Relaxed point defects in AlNSiC (Pmn21)

Each is one defect in a periodic cell, named by the atoms that it adds and removes. Nearby atoms may have rearranged, and its site needn't be the most stable one. Unless it was free, the lattice is the bulk crystal's, which may come from another functional.

N in place of one Si atom (Al16C16N17Si15, charge -3), loosely relaxed in r2SCAN:
64
Lattice="-6.1737 5.3464 5.0368 -6.1737 5.3464 -5.0368 -6.1737 -5.3464 5.0368" pbc="T T T"
Al -7.715 4.883 -2.511
Si -9.249 7.547 -2.515
C -9.237 2.27 -0.748
C -6.16 2.293 -0.686
C -3.059 2.306 -0.626
N -7.755 4.832 -0.559
N -10.838 4.855 -0.624
C -9.273 7.618 -0.646
Al -3.089 0.438 0.021
Si -10.738 3.12 -0.033
Si -7.724 3.103 -0.025
Si -4.622 3.118 -0.016
Al -12.355 5.776 0.038
Si -10.809 8.455 -0.011
Al -12.361 0.449 0.127
Al -9.322 0.483 0.065
Al -6.2 0.451 0.052
Al -9.307 5.741 0.093
C -10.429 3.225 1.663
C -7.625 3.017 1.839
C -4.609 3.034 1.848
C -13.914 8.367 1.82
N -12.371 0.27 1.928
C -10.787 8.384 1.855
N -9.261 0.494 1.988
N -6.176 0.48 1.969
N -3.115 0.467 1.954
C -13.881 2.997 1.95
N -12.386 5.865 1.95
N -9.289 5.872 2.01
Al -4.641 -0.483 2.523
Al -10.844 -0.43 2.538
Si -6.131 2.213 2.495
Si -9.231 2.254 2.459
Al -7.752 4.882 2.513
Si -12.351 7.581 2.476
Si -9.262 7.572 2.526
Al -7.73 -0.457 2.574
Al -10.968 4.752 2.568
Al -13.854 4.829 2.658
N -12.764 3.216 2.949
C -12.45 2.46 4.235
C -9.259 2.28 4.343
C -6.132 -3.077 4.351
C -6.172 2.279 4.363
N -7.729 4.836 4.449
N -10.809 -0.499 4.484
N -7.71 -0.534 4.505
N -16.995 4.835 4.464
N -10.825 4.856 4.492
N -13.965 4.908 4.589
Al -12.384 0.525 4.905
Si -10.834 3.108 4.953
Si -7.725 3.112 4.997
Si -7.642 -2.283 5.103
Al -9.255 0.425 5.078
Si -13.932 3.159 5.057
C -10.822 3.011 6.828
N -12.37 0.51 6.922
C -13.904 3.059 6.916
N -9.26 0.464 6.997
Si -12.358 2.213 7.524
Si -9.258 2.187 7.489
Al -10.821 -0.452 7.568

N in place of one Si atom (Al16C16N17Si15, charge +2, atomic moments summing to 0.6 μB), loosely relaxed in r2SCAN:
64
Lattice="-6.1737 5.3464 5.0368 -6.1737 5.3464 -5.0368 -6.1737 -5.3464 5.0368" pbc="T T T"
Al -7.763 4.866 -2.461
Si -9.232 7.551 -2.49
C -6.183 2.31 -0.661
C -9.273 7.626 -0.658
C -9.305 2.314 -0.638
C -3.061 2.314 -0.638
N -7.738 4.86 -0.553
N -10.828 4.83 -0.524
Al -12.357 0.393 0.013
Al -9.298 0.455 0.042
Al -3.069 0.454 0.041
Si -10.888 3.106 -0.023
Si -7.739 3.122 -0.014
Si -4.627 3.122 -0.014
Al -12.357 5.813 0.045
Si -10.817 8.459 -0.026
Al -6.184 0.469 0.063
Al -9.28 5.785 0.052
C -7.777 3.054 1.847
C -4.589 3.055 1.847
C -13.915 8.374 1.846
C -10.798 8.374 1.846
N -12.357 0.168 1.875
N -9.287 0.509 1.972
N -6.183 0.51 1.982
N -3.08 0.509 1.971
C -13.636 3.007 1.95
C -11.079 3.005 1.951
N -9.274 5.839 1.976
N -12.357 5.863 1.973
Si -9.307 2.204 2.548
Si -6.183 2.239 2.505
Al -7.722 4.903 2.538
Si -12.357 7.602 2.509
Si -9.245 7.583 2.504
Al -10.777 -0.48 2.575
Al -7.721 -0.442 2.562
Al -4.645 -0.442 2.562
N -12.356 2.742 2.625
Al -13.89 4.989 2.594
Al -10.823 4.99 2.594
C -12.357 2.452 4.073
C -6.183 -3.1 4.34
C -9.267 2.28 4.379
C -6.183 2.3 4.365
N -10.802 -0.487 4.484
N -7.712 -0.516 4.512
N -16.977 4.828 4.457
N -7.737 4.828 4.457
N -13.908 4.873 4.487
N -10.806 4.872 4.487
Si -7.652 -2.241 5.014
Al -12.357 0.452 4.984
Si -13.943 3.148 4.98
Si -10.77 3.148 4.98
Si -7.722 3.112 5.01
Al -9.261 0.439 5.089
C -13.883 3.05 6.845
C -10.83 3.051 6.845
N -12.357 0.522 6.929
N -9.266 0.493 7.013
Si -12.357 2.223 7.501
Si -9.295 2.236 7.541
Al -10.818 -0.443 7.575

N in place of one Si atom (Al16C16N17Si15, charge -2, atomic moments summing to 0.6 μB), loosely relaxed in r2SCAN:
64
Lattice="-6.1737 5.3464 5.0368 -6.1737 5.3464 -5.0368 -6.1737 -5.3464 5.0368" pbc="T T T"
Al -7.71 4.879 -2.512
Si -9.24 7.54 -2.508
C -9.252 2.284 -0.718
C -6.165 2.293 -0.685
C -3.061 2.304 -0.629
N -10.827 4.847 -0.596
N -7.753 4.833 -0.562
C -9.281 7.622 -0.643
Al -6.194 0.448 0.047
Al -3.084 0.441 0.034
Si -10.776 3.11 -0.026
Si -7.719 3.108 -0.032
Si -4.624 3.119 -0.019
Al -12.353 5.786 0.036
Si -10.819 8.459 -0.012
Al -12.359 0.435 0.127
Al -9.31 0.469 0.051
Al -9.292 5.765 0.068
C -10.571 3.157 1.736
C -7.669 3.031 1.834
C -4.604 3.035 1.847
C -13.92 8.365 1.824
N -12.366 0.264 1.928
N -12.366 5.869 1.947
C -10.785 8.376 1.854
N -9.257 0.487 1.977
N -6.18 0.487 1.97
N -3.11 0.469 1.964
C -13.856 3.01 1.962
N -9.283 5.851 1.996
Al -4.641 -0.475 2.535
Al -10.841 -0.441 2.534
Si -9.252 2.23 2.476
Si -6.15 2.224 2.493
Al -7.73 4.892 2.524
Si -12.353 7.586 2.477
Si -9.264 7.563 2.522
Al -7.728 -0.458 2.574
Al -10.899 4.822 2.561
Al -13.841 4.859 2.622
N -12.654 3.145 2.867
C -12.451 2.467 4.214
C -6.15 -3.078 4.364
C -9.278 2.28 4.351
C -6.183 2.285 4.36
N -10.805 -0.5 4.481
N -7.711 -0.527 4.507
N -16.991 4.834 4.462
N -7.732 4.835 4.453
N -13.948 4.887 4.546
N -10.814 4.865 4.489
Al -12.379 0.512 4.901
Si -10.839 3.128 4.964
Si -7.734 3.112 5.001
Si -7.656 -2.267 5.095
Al -9.261 0.43 5.082
Si -13.948 3.157 5.062
C -10.828 3.019 6.84
N -12.361 0.514 6.925
C -13.902 3.049 6.91
N -9.254 0.472 7.003
Si -12.357 2.212 7.529
Si -9.264 2.198 7.502
Al -10.814 -0.45 7.569

C in place of one Al atom (Al15C17N16Si16, charge +1), loosely relaxed in r2SCAN:
64
Lattice="-6.1737 5.3464 5.0368 -6.1737 5.3464 -5.0368 -6.1737 -5.3464 5.0368" pbc="T T T"
Al -7.714 4.911 -2.556
C -9.239 2.289 -0.684
C -6.17 2.296 -0.669
C -3.102 2.29 -0.684
C -9.302 7.691 -0.668
N -10.831 4.781 -0.558
N -7.71 4.867 -0.612
Al -6.17 0.448 0.035
C -12.347 0.459 0.027
Si -10.781 3.049 -0.013
Si -7.707 3.132 -0.038
Si -4.634 3.132 -0.037
Al -12.345 5.765 0.047
Al -9.275 5.785 0.02
Si -10.867 8.483 0.003
Al -9.297 0.476 0.056
Al -3.045 0.476 0.056
N -12.344 0.505 1.645
C -13.901 3.053 1.839
C -10.787 3.053 1.839
C -7.708 3.084 1.845
C -4.632 3.085 1.845
C -13.882 8.399 1.849
C -10.806 8.4 1.848
N -9.246 0.514 1.974
N -6.171 0.507 1.96
N -3.095 0.515 1.974
N -12.344 5.845 1.978
N -9.245 5.842 1.969
Si -12.344 2.245 2.409
Al -7.703 -0.457 2.547
Al -4.638 -0.457 2.547
Al -10.801 -0.435 2.482
Si -6.17 2.238 2.483
Si -9.238 2.253 2.496
Si -3.103 2.253 2.497
Si -12.344 7.577 2.508
Si -9.259 7.576 2.489
Al -13.897 4.899 2.56
Al -10.791 4.899 2.56
Al -7.673 4.929 2.562
C -12.345 2.269 4.299
C -6.17 -3.354 4.447
N -10.805 -0.48 4.426
C -9.213 2.343 4.368
C -6.17 2.272 4.356
N -7.684 -0.567 4.479
N -13.923 4.843 4.494
N -10.766 4.842 4.494
N -17.225 5.003 4.572
N -7.466 5.001 4.571
Si -7.733 -2.3 5.024
Al -12.344 0.444 5.041
Si -13.889 3.106 5.007
Si -10.8 3.105 5.006
Si -7.648 3.134 5.041
Al -9.24 0.438 5.058
N -12.344 0.489 6.943
C -13.868 3.033 6.893
C -10.82 3.034 6.892
N -9.27 0.495 7.006
Si -12.344 2.164 7.532
Si -9.256 2.23 7.525
Al -10.842 -0.417 7.6

Al in place of one N atom (Al17C16N15Si16, charge +2), loosely relaxed in r2SCAN:
64
Lattice="-6.1737 5.3464 5.0368 -6.1737 5.3464 -5.0368 -6.1737 -5.3464 5.0368" pbc="T T T"
Si -9.268 7.514 -2.5
Al -7.806 4.789 -2.442
C -9.248 2.267 -0.664
C -6.167 2.264 -0.689
C -3.089 2.277 -0.67
N -10.816 4.829 -0.554
C -9.241 7.632 -0.648
N -7.713 4.822 -0.516
Al -9.282 0.432 0.047
Si -10.741 3.134 -0.007
Si -7.699 3.055 -0.02
Si -4.636 3.066 -0.025
Al -12.34 5.794 0.042
Al -9.284 5.794 0.029
Si -10.803 8.443 -0.026
Al -6.173 0.429 0.061
Al -3.061 0.429 0.06
Al -12.695 1.293 1.328
C -13.862 2.923 1.824
C -7.7 2.981 1.824
C -4.605 2.981 1.827
C -10.674 3.161 1.848
C -13.895 8.363 1.828
C -10.815 8.43 1.843
N -12.334 5.872 1.949
N -9.29 5.901 1.935
N -9.306 0.497 1.978
N -6.189 0.482 1.979
N -3.119 0.453 2.006
Al -7.872 4.804 2.43
Si -9.245 2.217 2.517
Si -6.161 2.205 2.499
Si -15.41 7.532 2.517
Si -12.346 7.584 2.483
Si -9.273 7.601 2.507
Al -4.668 -0.471 2.578
Al -10.811 -0.449 2.607
Al -7.735 -0.433 2.566
Al -13.813 4.887 2.594
Al -10.797 4.973 2.594
Si -12.236 2.831 2.836
N -7.808 4.757 4.341
C -9.274 2.264 4.384
C -6.167 2.284 4.358
N -16.923 4.789 4.39
C -6.155 -3.101 4.454
N -10.818 -0.516 4.534
N -7.706 -0.516 4.491
N -13.906 4.835 4.522
N -10.787 4.842 4.535
C -12.334 2.324 4.567
Si -7.758 -2.218 4.981
Si -7.723 3.078 4.994
Al -12.353 0.428 5.104
Al -9.244 0.435 5.078
Si -13.91 3.138 5.099
Si -10.758 3.132 5.111
C -13.896 3.062 6.948
N -9.191 0.459 6.993
C -10.777 3.02 6.954
N -12.35 0.447 7.171
Al -10.665 -0.55 7.497
Si -12.342 2.264 7.536
Al -12.364 0.266 9.212

Al in place of one N atom (Al17C16N15Si16, charge +4), loosely relaxed in r2SCAN:
64
Lattice="-6.1737 5.3464 5.0368 -6.1737 5.3464 -5.0368 -6.1737 -5.3464 5.0368" pbc="T T T"
Si -9.266 7.53 -2.498
Al -7.758 4.817 -2.418
C -9.264 2.269 -0.654
C -6.175 2.265 -0.677
C -3.085 2.269 -0.654
C -9.255 7.626 -0.651
N -10.812 4.834 -0.541
N -7.707 4.825 -0.505
Si -10.761 3.147 -0.06
Al -9.274 0.424 0.041
Al -3.076 0.424 0.042
Si -7.709 3.059 -0.014
Si -4.64 3.058 -0.014
Al -12.349 5.798 0.045
Al -9.272 5.793 0.029
Si -10.813 8.436 -0.025
Al -6.175 0.44 0.07
Al -12.339 1.388 1.226
C -7.738 2.978 1.834
C -4.611 2.979 1.834
C -13.887 8.383 1.844
C -10.809 8.382 1.843
C -13.839 2.986 1.862
C -10.859 2.984 1.861
N -9.295 5.846 1.941
N -9.307 0.481 1.977
N -6.174 0.484 1.986
N -3.041 0.481 1.977
N -12.349 5.84 1.969
Al -7.86 4.794 2.446
Si -9.257 2.183 2.539
Si -6.174 2.206 2.509
Si -15.424 7.571 2.519
Si -12.348 7.576 2.5
Si -9.273 7.57 2.519
Al -10.763 -0.531 2.62
Al -7.72 -0.438 2.571
Al -4.628 -0.437 2.57
Al -13.894 4.984 2.583
Al -10.803 4.983 2.583
Si -12.35 2.832 2.909
C -6.174 -3.107 4.421
C -9.269 2.279 4.386
C -6.175 2.283 4.366
N -16.924 4.793 4.394
N -7.775 4.791 4.394
N -10.815 -0.522 4.532
N -7.711 -0.514 4.496
N -13.889 4.823 4.502
N -10.808 4.823 4.502
C -12.349 2.311 4.565
Si -7.761 -2.202 4.979
Si -7.71 3.088 5.012
Al -12.348 0.402 5.111
Al -9.251 0.446 5.066
Si -13.953 3.127 5.109
Si -10.744 3.128 5.108
C -13.913 3.052 6.947
C -10.784 3.053 6.946
N -9.228 0.501 6.978
N -12.349 0.452 7.151
Al -10.663 -0.552 7.482
Si -12.348 2.276 7.503
Al -12.351 0.264 9.137

Al in place of one N atom (Al17C16N15Si16, charge -2), loosely relaxed in r2SCAN:
64
Lattice="-6.1737 5.3464 5.0368 -6.1737 5.3464 -5.0368 -6.1737 -5.3464 5.0368" pbc="T T T"
Al -7.959 4.768 -2.385
C -9.287 2.278 -0.653
C -6.175 2.302 -0.671
C -3.062 2.278 -0.653
C -9.229 7.619 -0.667
N -10.81 4.882 -0.54
N -7.811 4.779 -0.444
Si -7.732 3.073 0.02
Si -4.618 3.073 0.02
Si -10.805 3.152 0.005
Si -10.778 8.455 -0.035
Al -9.309 0.43 0.069
Al -3.04 0.43 0.067
Al -6.175 0.451 0.055
Al -12.348 5.803 0.074
Al -9.272 5.807 0.078
Al -12.349 0.472 1.755
C -13.942 8.322 1.837
C -10.754 8.322 1.837
C -7.704 2.988 1.855
C -4.644 2.989 1.854
C -13.971 3.194 1.855
C -10.726 3.193 1.854
N -9.144 0.496 1.982
N -6.174 0.492 1.977
N -3.205 0.496 1.98
N -12.348 5.865 1.996
N -9.242 5.868 1.967
Si -9.272 2.224 2.509
Si -6.174 2.208 2.519
Si -3.077 2.223 2.509
Al -7.75 4.847 2.453
Si -12.348 7.614 2.498
Si -9.228 7.555 2.513
Al -7.666 -0.448 2.584
Al -4.683 -0.448 2.584
Si -12.349 2.494 2.558
Al -13.924 4.967 2.598
Al -10.773 4.966 2.598
Al -10.564 -0.579 2.652
Al -12.348 0.422 4.205
C -6.174 -2.911 4.34
N -16.863 4.753 4.343
N -7.834 4.753 4.341
C -9.293 2.273 4.37
C -6.174 2.289 4.386
C -12.349 2.409 4.435
N -7.713 -0.463 4.497
N -13.901 4.876 4.512
N -10.797 4.875 4.512
N -10.713 -0.567 4.594
Si -7.717 -2.194 5.042
Si -13.898 3.141 5.046
Si -10.8 3.14 5.045
Si -7.744 3.109 5.001
Al -9.251 0.461 5.115
C -13.901 3.069 6.896
C -10.795 3.069 6.896
N -9.282 0.522 7.003
N -12.349 0.502 7.391
Al -10.773 -0.499 7.491
Si -9.294 2.208 7.55
Si -12.348 2.275 7.54
Al -12.348 0.408 9.484

Al in place of one N atom (Al17C16N15Si16, charge -4), loosely relaxed in r2SCAN:
64
Lattice="-6.1737 5.3464 5.0368 -6.1737 5.3464 -5.0368 -6.1737 -5.3464 5.0368" pbc="T T T"
Al -7.39 4.686 -2.315
C -3.144 2.285 -0.757
C -9.287 2.266 -0.677
C -6.203 2.276 -0.699
C -9.259 7.657 -0.675
N -10.806 4.856 -0.555
N -7.778 4.754 -0.412
Al -9.332 0.427 0.043
Al -6.147 0.437 0.026
Al -2.91 0.475 0.035
Si -7.759 3.039 0.029
Si -10.823 3.098 0.003
Si -4.65 3.095 -0.049
Al -12.346 5.76 0.04
Al -9.268 5.79 0.021
Si -10.811 8.469 -0.042
Al -12.323 0.399 0.074
Al -13.627 1.441 1.738
C -14.286 3.264 1.715
C -4.811 3.068 1.81
C -10.682 3.178 1.835
C -13.91 8.321 1.819
C -10.802 8.396 1.812
N -9.179 0.467 1.927
N -6.171 0.472 1.944
C -7.746 2.968 1.86
N -9.242 5.875 1.931
N -3.185 0.64 1.996
N -12.339 5.832 1.969
Al -7.705 4.86 2.449
Al -7.711 -0.46 2.529
Al -10.97 -0.282 2.474
Si -9.291 2.169 2.512
Si -6.236 2.189 2.495
Si -3.312 2.369 2.518
Al -13.929 4.92 2.549
Si -12.333 7.577 2.469
Si -9.277 7.596 2.452
Al -4.609 -0.407 2.576
Al -10.757 4.928 2.579
Si -11.764 1.921 2.754
C -6.182 -2.998 4.315
N -7.694 4.726 4.315
N -16.942 4.776 4.33
N -7.704 -0.481 4.433
C -6.162 2.24 4.356
C -9.255 2.272 4.382
N -10.749 -0.558 4.54
C -12.283 2.414 4.495
N -13.895 4.883 4.464
N -10.723 4.891 4.51
Al -12.328 0.453 4.918
Si -7.804 -2.23 4.958
Si -7.704 3.091 4.977
Si -13.87 3.151 4.985
Al -9.259 0.421 5.066
Si -10.75 3.169 5.076
N -12.359 0.533 6.925
C -13.901 3.062 6.855
C -10.769 3.108 6.921
N -9.296 0.548 6.986
Al -10.841 -0.433 7.494
Si -9.27 2.237 7.54
Si -12.349 2.253 7.502

Al in place of one N atom (Al17C16N15Si16, charge +3, atomic moments summing to 0.5 μB), loosely relaxed in r2SCAN:
64
Lattice="-6.1737 5.3464 5.0368 -6.1737 5.3464 -5.0368 -6.1737 -5.3464 5.0368" pbc="T T T"
Si -9.26 7.522 -2.51
Al -7.744 4.831 -2.431
C -9.258 2.264 -0.663
C -6.174 2.26 -0.687
C -3.092 2.264 -0.664
C -9.252 7.616 -0.655
N -10.811 4.826 -0.549
N -7.708 4.82 -0.509
Si -10.754 3.134 -0.054
Al -9.28 0.423 0.049
Al -3.07 0.424 0.049
Si -7.708 3.056 -0.02
Si -4.641 3.057 -0.021
Al -12.348 5.798 0.027
Al -9.274 5.783 0.031
Si -10.807 8.431 -0.032
Al -6.175 0.427 0.063
Al -12.347 1.501 1.325
C -13.861 2.96 1.835
C -10.835 2.96 1.836
C -7.736 2.977 1.829
C -4.613 2.977 1.829
C -13.889 8.392 1.837
C -10.807 8.392 1.836
N -9.309 5.835 1.945
N -12.348 5.882 1.931
N -9.298 0.468 1.981
N -6.175 0.476 1.981
N -3.052 0.468 1.98
Si -9.262 2.176 2.528
Si -6.174 2.203 2.501
Al -7.856 4.796 2.456
Si -15.416 7.561 2.514
Si -12.348 7.587 2.484
Si -9.28 7.561 2.513
Al -10.779 -0.516 2.606
Al -7.721 -0.452 2.565
Al -4.629 -0.451 2.565
Al -13.857 4.961 2.586
Al -10.84 4.961 2.587
Si -12.349 3.05 2.947
C -6.175 -3.102 4.426
C -9.271 2.27 4.382
C -6.174 2.286 4.355
N -16.919 4.786 4.393
N -7.778 4.785 4.393
N -10.816 -0.526 4.527
N -7.712 -0.52 4.487
N -13.908 4.825 4.525
N -10.789 4.825 4.526
C -12.348 2.296 4.551
Si -7.769 -2.212 4.982
Si -7.716 3.085 5.005
Al -12.349 0.407 5.106
Al -9.249 0.437 5.068
Si -13.943 3.117 5.11
Si -10.754 3.117 5.111
C -13.91 3.036 6.948
C -10.787 3.035 6.949
N -9.214 0.489 6.982
N -12.348 0.441 7.164
Al -10.667 -0.551 7.492
Si -12.349 2.256 7.515
Al -12.349 0.274 9.21

Al in place of one N atom (Al17C16N15Si16, charge +1, atomic moments summing to 0.4 μB), loosely relaxed in r2SCAN:
64
Lattice="-6.1737 5.3464 5.0368 -6.1737 5.3464 -5.0368 -6.1737 -5.3464 5.0368" pbc="T T T"
Si -9.253 7.519 -2.503
Al -7.914 4.685 -2.319
C -9.251 2.269 -0.664
C -6.165 2.279 -0.686
C -3.068 2.291 -0.663
C -9.236 7.636 -0.655
N -10.814 4.849 -0.551
N -7.765 4.801 -0.425
Al -9.286 0.429 0.033
Al -3.046 0.427 0.047
Si -7.703 3.044 0.015
Si -10.765 3.135 -0.011
Si -4.625 3.088 -0.032
Si -10.799 8.459 -0.03
Al -6.174 0.439 0.052
Al -12.345 5.789 0.053
Al -9.301 5.81 0.061
Al -12.882 0.976 1.539
C -13.785 2.902 1.849
C -7.67 2.985 1.843
C -4.594 2.989 1.823
C -13.916 8.319 1.824
C -10.824 8.456 1.846
C -10.632 3.233 1.856
N -9.292 0.514 1.965
N -6.199 0.482 1.974
N -3.153 0.454 2.004
N -12.335 5.84 1.975
N -9.268 5.938 1.951
Al -7.808 4.842 2.417
Si -9.219 2.236 2.508
Si -6.144 2.203 2.504
Si -12.351 7.583 2.486
Si -9.26 7.636 2.507
Al -4.69 -0.468 2.58
Al -10.879 -0.363 2.568
Al -7.745 -0.427 2.572
Al -13.852 4.866 2.562
Al -10.752 5.011 2.602
Si -12.075 2.544 2.747
C -6.141 -3.014 4.344
N -7.808 4.748 4.301
C -9.269 2.266 4.371
C -6.157 2.278 4.367
N -16.912 4.787 4.357
N -10.827 -0.505 4.51
N -7.714 -0.509 4.505
C -12.313 2.373 4.534
N -13.894 4.844 4.48
N -10.788 4.859 4.522
Si -7.7 -2.238 4.987
Si -7.721 3.088 4.984
Al -9.261 0.433 5.066
Al -12.368 0.45 5.066
Si -13.899 3.149 5.062
Si -10.744 3.147 5.095
C -10.764 3.036 6.927
C -13.895 3.089 6.907
N -9.224 0.442 6.98
N -12.347 0.484 7.1
Al -10.73 -0.527 7.491
Si -9.253 2.164 7.544
Si -12.339 2.283 7.513
Al -12.353 0.338 9.426

Al in place of one N atom (Al17C16N15Si16, charge -1, atomic moments summing to 0.4 μB), loosely relaxed in r2SCAN:
64
Lattice="-6.1737 5.3464 5.0368 -6.1737 5.3464 -5.0368 -6.1737 -5.3464 5.0368" pbc="T T T"
Si -9.244 7.574 -2.524
Al -7.933 4.704 -2.352
C -9.284 2.282 -0.656
C -6.175 2.301 -0.675
C -3.065 2.283 -0.656
C -9.229 7.624 -0.667
N -10.805 4.885 -0.545
N -7.801 4.787 -0.446
Si -7.729 3.065 0.021
Si -4.621 3.065 0.02
Si -10.806 3.156 -0.004
Si -10.784 8.454 -0.043
Al -9.308 0.431 0.056
Al -3.041 0.431 0.057
Al -6.175 0.451 0.052
Al -12.349 5.802 0.066
Al -9.277 5.814 0.076
Al -12.352 0.507 1.733
C -13.932 8.312 1.83
C -10.765 8.314 1.83
C -7.709 2.985 1.853
C -4.638 2.986 1.853
C -13.964 3.182 1.852
C -10.728 3.185 1.852
N -9.224 0.488 1.986
N -6.175 0.493 1.974
N -3.126 0.487 1.986
N -12.348 5.855 1.992
N -9.242 5.867 1.964
Si -9.277 2.228 2.512
Si -6.174 2.209 2.517
Al -7.753 4.846 2.455
Si -12.348 7.592 2.493
Si -9.227 7.551 2.509
Al -7.686 -0.439 2.579
Al -4.664 -0.439 2.579
Si -12.345 2.527 2.573
Al -13.923 4.965 2.595
Al -10.773 4.966 2.596
Al -10.591 -0.64 2.683
C -6.174 -2.912 4.333
Al -12.35 0.436 4.332
N -16.874 4.761 4.349
N -7.824 4.761 4.349
C -9.293 2.278 4.369
C -6.174 2.289 4.379
C -12.348 2.42 4.445
N -7.719 -0.461 4.492
N -13.902 4.878 4.512
N -10.795 4.878 4.513
N -10.725 -0.558 4.588
Si -7.716 -2.191 5.032
Si -7.739 3.108 4.994
Al -9.248 0.467 5.112
Si -10.792 3.15 5.052
Si -13.904 3.15 5.051
C -13.906 3.075 6.897
C -10.79 3.075 6.897
N -9.281 0.519 7
N -12.348 0.503 7.361
Al -10.771 -0.501 7.492
Si -9.296 2.203 7.546
Si -12.348 2.284 7.534
Al -12.348 0.416 9.455

Al in place of one N atom (Al17C16N15Si16, charge -3, atomic moments summing to 0.3 μB), loosely relaxed in r2SCAN:
64
Lattice="-6.1737 5.3464 5.0368 -6.1737 5.3464 -5.0368 -6.1737 -5.3464 5.0368" pbc="T T T"
Al -7.478 4.68 -2.29
C -9.287 2.266 -0.675
C -6.201 2.281 -0.693
C -3.136 2.283 -0.749
C -9.269 7.664 -0.68
N -10.807 4.862 -0.561
N -7.793 4.759 -0.39
Al -9.307 0.425 0.028
Al -6.152 0.439 0.029
Al -2.947 0.461 0.018
Si -7.758 3.036 0.035
Si -10.817 3.116 -0.008
Si -4.646 3.089 -0.033
Al -12.349 5.769 0.036
Al -9.284 5.802 0.031
Si -10.822 8.479 -0.031
Al -13.543 1.419 1.714
C -14.243 3.239 1.708
C -4.778 3.051 1.827
C -10.666 3.185 1.829
C -13.918 8.321 1.819
C -10.818 8.434 1.825
N -9.192 0.466 1.911
C -7.73 2.965 1.861
N -9.26 5.896 1.933
N -6.156 0.476 1.952
N -3.114 0.594 1.985
N -12.338 5.84 1.966
Al -7.729 4.86 2.428
Al -7.709 -0.453 2.521
Si -9.277 2.172 2.503
Si -6.221 2.191 2.503
Si -3.264 2.35 2.509
Al -13.913 4.908 2.543
Si -12.343 7.583 2.472
Si -9.281 7.613 2.455
Al -4.596 -0.418 2.568
Al -10.955 -0.288 2.556
Al -10.766 4.933 2.577
Si -11.737 1.944 2.763
C -6.182 -2.981 4.302
N -7.732 4.727 4.296
N -7.71 -0.472 4.428
C -9.259 2.267 4.377
C -6.165 2.254 4.363
N -16.976 4.811 4.372
C -12.284 2.386 4.497
N -13.89 4.873 4.459
N -10.742 4.883 4.507
N -10.755 -0.56 4.561
Si -7.801 -2.208 4.949
Al -12.339 0.439 4.945
Al -6.215 -4.933 4.978
Si -13.873 3.144 4.981
Si -7.716 3.091 4.977
Al -9.26 0.423 5.078
Si -10.751 3.158 5.073
C -13.902 3.067 6.849
N -12.362 0.524 6.942
C -10.768 3.098 6.915
N -9.29 0.53 6.999
Al -10.838 -0.439 7.506
Si -9.271 2.226 7.542
Si -12.349 2.258 7.492

Al in place of one N atom (Al17C16N15Si16, charge -5, atomic moments summing to 0.4 μB), loosely relaxed in r2SCAN:
64
Lattice="-6.1737 5.3464 5.0368 -6.1737 5.3464 -5.0368 -6.1737 -5.3464 5.0368" pbc="T T T"
Al -7.212 4.616 -2.285
C -3.136 2.299 -0.768
C -9.278 2.266 -0.679
C -6.191 2.269 -0.68
C -9.266 7.668 -0.692
N -10.789 4.86 -0.571
N -7.744 4.74 -0.391
Al -9.329 0.425 0.043
Al -6.141 0.432 0.032
Al -2.938 0.493 0.024
Si -7.75 3.033 0.043
Si -10.815 3.1 -0.01
Si -4.644 3.107 -0.043
Al -12.335 5.759 0.043
Al -9.241 5.791 -0.005
Si -10.811 8.472 -0.038
Al -12.356 0.432 0.142
C -14.287 3.256 1.742
Al -13.76 1.353 1.832
C -4.86 3.131 1.812
C -10.701 3.168 1.82
C -13.898 8.299 1.811
C -10.773 8.367 1.801
N -9.183 0.451 1.929
N -6.195 0.473 1.948
N -3.34 0.756 1.904
C -7.771 2.956 1.871
N -9.233 5.864 1.92
N -12.33 5.833 1.969
Al -7.7 4.857 2.446
Si -9.26 7.587 2.444
Al -7.714 -0.47 2.543
Al -10.939 -0.323 2.505
Si -9.32 2.155 2.518
Si -6.253 2.194 2.496
Si -3.362 2.427 2.499
Al -13.923 4.921 2.549
Si -12.319 7.596 2.483
Al -4.614 -0.387 2.556
Al -10.756 4.918 2.562
Si -11.801 1.888 2.691
C -6.166 -3.006 4.304
N -7.7 4.736 4.318
N -7.687 -0.5 4.447
C -6.162 2.242 4.355
C -9.252 2.27 4.384
N -16.957 4.791 4.353
C -12.283 2.41 4.462
N -13.893 4.886 4.463
N -10.728 4.883 4.484
N -10.712 -0.549 4.555
Al -12.305 0.453 4.906
Si -7.78 -2.278 4.994
Si -13.866 3.149 4.967
Si -7.703 3.099 4.981
Al -9.231 0.421 5.082
Si -10.753 3.164 5.056
C -13.89 3.063 6.842
N -12.359 0.551 6.92
C -10.762 3.12 6.907
N -9.294 0.554 6.999
Al -10.852 -0.399 7.519
Si -9.257 2.25 7.537
Si -12.34 2.261 7.494
